Relaxed structures: R-3m RbPrSe2(10-11) on F-43m GaAs(110)

4 cells of RbPrSe2(10-11) on 6 of GaAs(110), with [01-1-1] along [1-10]; the film is strained by +0.7% and −4.3% in the plane and +1.0% along its normal. The learned potential PET-MAD placed the film on the substrate, for up to three pairs of terminations. DFT then relaxed up to 6 Å on each side of the interface, with the rest of the substrate held and the rest of the film rigid, and the same atoms of each slab alone.

The interface (72 As, 72 Ga, 20 Pr, 20 Rb and 40 Se atoms), relaxed in r2SCAN+rVV10:
224
Lattice="-7.9899 0 0 -3.9949 -16.9491 0 0 0 57.6" pbc="T T F"
As -7.998 -15.72 7.094
As -4.003 -15.72 7.094
As -7.998 -10.071 7.094
As -4.003 -10.071 7.094
As -7.998 -4.421 7.094
As -4.003 -4.421 7.094
Ga -9.995 -14.528 7.763
Ga -6 -14.528 7.763
Ga -9.995 -8.879 7.763
Ga -6 -8.879 7.763
Ga -6 -3.229 7.763
Ga -2.005 -3.229 7.763
Ga -7.991 -16.934 9.247
Ga -3.996 -16.934 9.247
Ga -7.991 -11.285 9.247
Ga -3.996 -11.285 9.247
Ga -7.991 -5.635 9.247
Ga -3.996 -5.635 9.247
As -9.99 -12.703 9.347
As -5.995 -12.703 9.347
As -5.995 -7.053 9.347
As -2 -7.053 9.347
As -5.995 -1.403 9.347
As -2 -1.403 9.347
As -7.991 -15.562 11.313
As -3.996 -15.562 11.313
Ga -9.988 -14.138 11.345
Ga -5.992 -14.138 11.345
As -7.991 -9.912 11.313
As -3.996 -9.912 11.313
Ga -9.988 -8.489 11.345
Ga -5.993 -8.489 11.345
As -7.991 -4.263 11.313
As -3.996 -4.263 11.313
Ga -5.992 -2.839 11.345
Ga -1.998 -2.839 11.345
As -9.987 -12.712 13.327
As -5.992 -12.712 13.327
Ga -7.99 -11.299 13.327
Ga -3.995 -11.299 13.327
As -5.992 -7.062 13.327
As -1.998 -7.062 13.327
Ga -7.99 -5.65 13.327
Ga -3.995 -5.65 13.327
As -5.992 -1.412 13.327
As -1.998 -1.412 13.327
Ga -3.995 0 13.327
Ga 0 0 13.327
As -7.99 -15.537 15.324
As -3.995 -15.537 15.324
Ga -9.987 -14.124 15.324
Ga -5.992 -14.124 15.324
As -7.99 -9.887 15.324
As -3.995 -9.887 15.324
Ga -5.992 -8.475 15.324
Ga -1.998 -8.475 15.324
As -7.99 -4.237 15.324
As -3.995 -4.237 15.324
Ga -5.992 -2.825 15.324
Ga -1.998 -2.825 15.324
As -9.987 -12.712 17.322
As -5.992 -12.712 17.322
Ga -7.99 -11.299 17.322
Ga -3.995 -11.299 17.322
As -5.992 -7.062 17.322
As -1.998 -7.062 17.322
Ga -7.99 -5.65 17.322
Ga -3.995 -5.65 17.322
As -5.992 -1.412 17.322
As -1.998 -1.412 17.322
Ga -3.995 0 17.322
Ga 0 0 17.322
As -7.99 -15.537 19.319
As -3.995 -15.537 19.319
Ga -9.987 -14.124 19.319
Ga -5.992 -14.124 19.319
As -7.99 -9.887 19.319
As -3.995 -9.887 19.319
Ga -5.992 -8.475 19.319
Ga -1.998 -8.475 19.319
As -7.99 -4.237 19.319
As -3.995 -4.237 19.319
Ga -5.992 -2.825 19.319
Ga -1.998 -2.825 19.319
As -9.987 -12.712 21.317
As -5.992 -12.712 21.317
Ga -7.99 -11.299 21.317
Ga -3.995 -11.299 21.317
As -5.992 -7.062 21.317
As -1.998 -7.062 21.317
Ga -7.99 -5.65 21.317
Ga -3.995 -5.65 21.317
As -5.992 -1.412 21.317
As -1.998 -1.412 21.317
Ga -3.995 0 21.317
Ga 0 0 21.317
As -7.99 -15.537 23.314
As -3.995 -15.537 23.314
Ga -9.987 -14.124 23.314
Ga -5.992 -14.124 23.314
As -7.99 -9.887 23.314
As -3.995 -9.887 23.314
Ga -5.992 -8.475 23.314
Ga -1.998 -8.475 23.314
As -7.99 -4.237 23.314
As -3.995 -4.237 23.314
Ga -5.992 -2.825 23.314
Ga -1.998 -2.825 23.314
Ga -7.982 -11.34 25.249
As -9.989 -12.732 25.304
As -5.986 -12.732 25.314
Ga -3.993 -11.305 25.287
As -5.984 -7.03 25.312
As -2.006 -7.041 25.315
Ga -7.994 -5.639 25.302
As -5.981 -1.455 25.345
Ga -3.987 -0.027 25.299
Ga -0.01 -0.036 25.296
Ga -3.989 -5.598 25.388
As -2.005 -1.472 25.374
As -7.959 -9.835 27.164
As -3.997 -9.789 27.221
As -8.001 -15.543 27.314
As -4.029 -15.486 27.273
Ga -9.993 -14.107 27.341
Ga -9.943 -8.455 27.319
As -7.979 -4.23 27.34
Ga -6.037 -14.084 27.37
Ga -5.988 -8.388 27.354
Ga -5.938 -2.842 27.405
As -3.98 -4.35 27.546
Ga -2.041 -2.849 27.465
Ga -8.084 -11.567 28.776
Ga -4.026 -11.549 28.822
Ga -7.93 -6.155 28.803
Ga -8.03 -0.378 28.806
Ga -4.008 -0.357 28.98
As -10.034 -12.795 29.394
As -6.085 -12.718 29.435
As -1.835 -7.415 29.52
Ga -3.878 -6.092 29.475
As -6.049 -1.522 29.488
As -5.996 -7.36 29.578
As -1.984 -1.554 29.62
Rb -6.531 -4.221 31.435
Rb -4.164 -13.799 31.779
Se -3.593 -5.806 31.998
Se -9.164 -14.693 32.23
Se -2.586 -10.53 32.25
Se -4.578 -1.83 32.581
Pr -9.536 -7.997 33.115
Pr -8.439 -12.165 33.394
Pr -2.469 -3.501 33.431
Pr -7.403 -16.407 33.576
Se -7.246 -9.526 34.18
Se -8.228 -5.377 34.17
Se -1.051 -1.07 34.311
Se -6.09 -13.765 34.413
Rb -5.347 -6.797 34.883
Rb -11.227 -15.294 35.109
Rb -4.365 -10.921 35.078
Rb -6.318 -2.562 35.233
Se -2.493 -8.167 35.944
Se -9.494 -12.425 36.083
Se -3.469 -3.965 36.102
Se -8.466 -16.668 36.222
Pr -8.23 -9.855 37.007
Pr -9.204 -5.666 37.001
Pr -7.206 -14.088 37.103
Pr -2.191 -1.403 37.098
Se -4.993 -15.808 38.065
Se -5.992 -11.571 38.065
Se -6.991 -7.334 38.065
Se -7.989 -3.096 38.065
Rb -3.187 -13.014 38.941
Rb -4.186 -8.777 38.941
Rb -5.185 -4.54 38.941
Rb -6.184 -0.303 38.941
Se -8.368 -14.458 39.815
Se -9.366 -10.221 39.815
Se -2.375 -5.983 39.815
Se -3.374 -1.746 39.815
Pr -6.154 -16.115 40.832
Pr -7.153 -11.878 40.832
Pr -8.152 -7.641 40.832
Pr -1.161 -3.403 40.832
Se -4.935 -13.532 41.848
Se -5.934 -9.295 41.848
Se -6.932 -5.057 41.848
Se -7.931 -0.82 41.848
Rb -10.12 -14.975 42.724
Rb -3.129 -10.738 42.724
Rb -4.128 -6.501 42.724
Rb -5.127 -2.264 42.724
Se -7.311 -16.419 43.598
Se -8.309 -12.182 43.598
Se -9.308 -7.944 43.598
Se -2.317 -3.707 43.598
Pr -6.096 -13.839 44.615
Pr -7.095 -9.601 44.615
Pr -8.093 -5.364 44.615
Pr -1.102 -1.127 44.615
Se -3.786 -15.512 45.562
Se -4.795 -11.297 45.581
Se -5.784 -7.037 45.562
Se -6.793 -2.822 45.581
Rb -2.933 -8.505 46.597
Rb -4.931 -0.031 46.597
Rb -9.954 -12.676 46.672
Rb -3.962 -4.201 46.672
Se -8.065 -9.914 47.431
Se -2.073 -1.439 47.431
Se -7.124 -14.141 47.469
Se -9.121 -5.666 47.469
Pr -4.766 -15.818 48.281
Pr -5.716 -11.527 48.346
Pr -6.763 -7.343 48.281
Pr -7.714 -3.053 48.346
Se -4.736 -9.048 49.442
Se -6.733 -0.574 49.442
Se -3.835 -13.385 49.533
Se -5.832 -4.91 49.533
Rb -9.005 -14.866 50.424
Rb -3.013 -6.391 50.424

The strained slab of R-3m RbPrSe2(10-11) alone (20 Pr, 20 Rb and 40 Se atoms), relaxed in r2SCAN+rVV10:
80
Lattice="-7.9899 0 0 -3.9949 -16.9491 0 0 0 33.6" pbc="T T F"
Rb -4.227 -13.077 7.24
Rb -6.222 -4.603 7.233
Se -9.402 -14.559 8.142
Se -3.412 -6.085 8.144
Se -2.508 -10.411 8.234
Se -4.505 -1.936 8.233
Pr -7.551 -16.418 9.375
Pr -8.508 -12.13 9.432
Pr -9.549 -7.943 9.375
Pr -2.516 -3.656 9.432
Se -6.126 -13.802 10.181
Se -7.189 -9.556 10.238
Se -8.124 -5.327 10.18
Se -1.197 -1.082 10.238
Rb -11.303 -15.294 10.968
Rb -5.312 -6.817 10.975
Rb -4.339 -10.974 11.067
Rb -6.337 -2.5 11.065
Se -8.476 -16.65 12.095
Se -9.479 -12.441 12.112
Se -2.483 -8.175 12.095
Se -3.486 -3.966 12.113
Pr -7.162 -14.102 13.032
Pr -8.18 -9.862 13.036
Pr -9.16 -5.627 13.031
Pr -2.187 -1.387 13.037
Se -4.959 -15.8 14.05
Se -5.958 -11.563 14.05
Se -6.956 -7.325 14.05
Se -7.955 -3.088 14.05
Rb -3.153 -13.006 14.926
Rb -4.152 -8.769 14.926
Rb -5.151 -4.532 14.926
Rb -6.149 -0.294 14.926
Se -8.333 -14.45 15.8
Se -9.332 -10.213 15.8
Se -2.341 -5.975 15.8
Se -3.34 -1.738 15.8
Pr -6.12 -16.107 16.818
Pr -7.119 -11.87 16.818
Pr -8.117 -7.632 16.818
Pr -1.126 -3.395 16.818
Se -4.901 -13.524 17.833
Se -5.899 -9.286 17.833
Se -6.898 -5.049 17.833
Se -7.897 -0.812 17.833
Rb -10.086 -14.967 18.709
Rb -3.095 -10.73 18.709
Rb -4.094 -6.493 18.709
Rb -5.092 -2.255 18.709
Se -7.276 -16.411 19.583
Se -8.275 -12.173 19.583
Se -9.274 -7.936 19.583
Se -2.283 -3.699 19.583
Pr -6.062 -13.831 20.601
Pr -7.06 -9.593 20.601
Pr -8.059 -5.356 20.601
Pr -1.068 -1.119 20.601
Se -3.752 -15.504 21.548
Se -5.749 -7.029 21.548
Se -4.761 -11.289 21.567
Se -6.759 -2.814 21.567
Rb -2.899 -8.497 22.583
Rb -4.896 -0.023 22.583
Rb -9.92 -12.668 22.658
Rb -3.928 -4.193 22.658
Se -8.031 -9.906 23.416
Se -2.038 -1.431 23.416
Se -7.089 -14.133 23.455
Se -9.087 -5.658 23.455
Pr -4.731 -15.81 24.266
Pr -5.682 -11.519 24.331
Pr -6.729 -7.335 24.266
Pr -7.68 -3.044 24.331
Se -4.702 -9.04 25.427
Se -6.699 -0.566 25.427
Se -3.8 -13.376 25.518
Se -5.798 -4.902 25.518
Rb -8.971 -14.858 26.409
Rb -2.979 -6.383 26.409
